Relaxed structures: ZnS0.6875Te0.3125/Hg0.125Zn0.875S on GaAs(001)

Each layer is strained to the substrate's lattice, and an alloy is one quasirandom cell.

Bulk Hg0.125Zn0.875S, strained in its (001) plane (2 Hg, 16 S and 14 Zn atoms), relaxed in r2SCAN+rVV10:
32
Lattice="7.9917 0 0 0 7.9917 0 0 0 10.3002" pbc="T T T"
Zn 0.024 4.02 0.612
Zn 3.972 4.016 0.608
Hg 0.033 7.983 0.612
Zn 3.969 7.969 0.601
S 5.995 4.128 1.824
S 1.999 3.998 1.93
S 5.864 7.862 1.934
S 2.129 0 2.04
Zn 2.022 2.023 3.244
Hg 5.984 2.033 3.254
Zn 2.018 5.969 3.252
Zn 5.972 5.967 3.266
S 0.002 5.993 4.511
S 0.132 1.995 4.617
S 3.992 5.98 4.55
S 3.871 2 4.653
Zn 0.021 4.019 5.817
Zn 3.976 4.016 5.824
Zn 0.02 7.965 5.828
Zn 3.975 7.964 5.844
S 5.982 3.993 7.041
S 5.995 0 7.082
S 2.009 4.006 7.081
S 1.994 7.98 7.122
Zn 2.022 2.019 8.343
Zn 5.967 2.018 8.332
Zn 2.019 5.973 8.335
Zn 5.966 5.972 8.324
S 7.989 2.128 9.545
S 0.003 5.871 9.51
S 3.981 5.991 9.614
S 3.995 1.998 9.652

A superlattice of the two layers (4 Hg, 42 S, 6 Te and 44 Zn atoms), relaxed in r2SCAN:
96
Lattice="7.9917 0 0 0 7.9917 0 0 0 32.0386" pbc="T T T"
Zn 0.148 7.96 0.717
Zn 3.828 7.957 0.724
Zn 0.029 4.024 0.891
Zn 3.963 4.024 0.936
Te 5.984 7.981 2.139
S 1.986 4.026 2.226
S 5.995 4.011 2.185
S 1.989 7.96 2.151
Zn 1.984 1.97 3.42
Zn 2.007 6.022 3.494
Zn 5.975 2.133 3.579
Zn 5.976 5.863 3.626
S 0.039 1.988 4.757
S 3.931 1.991 4.777
S 0.04 6.005 4.802
S 3.946 6.001 4.858
Zn 0.143 3.981 5.986
Zn 0.014 0.015 6.086
Zn 3.974 0.037 6.14
Zn 3.84 3.96 6.054
S 1.964 0.032 7.426
S 6.024 0.059 7.406
S 1.96 3.955 7.426
Te 6.016 3.969 7.463
Zn 1.979 5.974 8.63
Zn 1.865 2.01 8.785
Zn 6.008 6.194 8.796
Zn 6.167 1.837 8.961
Te 3.96 1.969 10.326
Te 3.945 5.991 10.33
S 0.072 1.989 10.35
Te 0.053 5.998 10.357
Zn 0.195 0.149 11.804
Zn 0.017 3.848 11.857
Zn 3.791 7.981 11.949
Zn 4.02 3.967 11.961
S 2.003 3.942 13.198
S 6.015 3.942 13.215
S 1.956 0.028 13.346
Te 6.023 0.017 13.266
Zn 1.994 5.923 14.502
Zn 2.024 2.044 14.606
Zn 5.998 5.808 14.633
Zn 5.968 2.147 14.723
S 0.048 5.815 15.802
S 0.033 2.165 15.877
S 3.948 5.95 15.856
S 3.964 2.033 15.972
Zn 3.951 4.032 17.24
Hg 0.043 7.963 17.161
Zn 3.964 7.952 17.167
Zn 0.072 4.023 17.279
S 5.999 4.133 18.435
S 5.867 7.848 18.501
S 2.13 0 18.634
S 2.017 4.008 18.603
Hg 5.986 2.014 19.844
Zn 2.026 2.01 19.883
Zn 2.019 5.996 19.894
Zn 5.971 5.973 19.879
S 7.988 6.002 21.146
S 0.123 1.995 21.243
S 4 5.991 21.186
S 3.884 1.998 21.281
Zn 0.021 4.021 22.458
Zn 3.977 4.019 22.463
Zn 0.019 7.971 22.471
Zn 3.978 7.97 22.489
S 5.996 0.003 23.732
S 2.009 4.01 23.734
S 5.983 3.997 23.694
S 1.995 7.985 23.771
Zn 2.021 2.02 25.009
Zn 5.967 2.018 24.988
Zn 2.017 5.981 25.001
Zn 5.968 5.979 24.981
S 7.985 2.12 26.215
S 7.991 5.889 26.186
S 4 1.992 26.321
S 3.986 6.004 26.286
Hg 0.03 -0.001 27.626
Zn 0.01 4.021 27.572
Zn 3.986 4.017 27.568
Zn 3.971 7.972 27.604
S 5.994 4.127 28.816
S 1.999 3.998 28.864
S 5.86 7.873 28.967
S 2.132 0.005 29.059
Zn 2.021 2.075 30.228
Zn 2.016 5.923 30.227
Hg 5.968 2.055 30.297
Zn 5.967 5.959 30.283
S 0.024 5.945 31.513
S 0.154 2.042 31.629
S 3.962 5.922 31.561
S 3.835 2.057 31.682
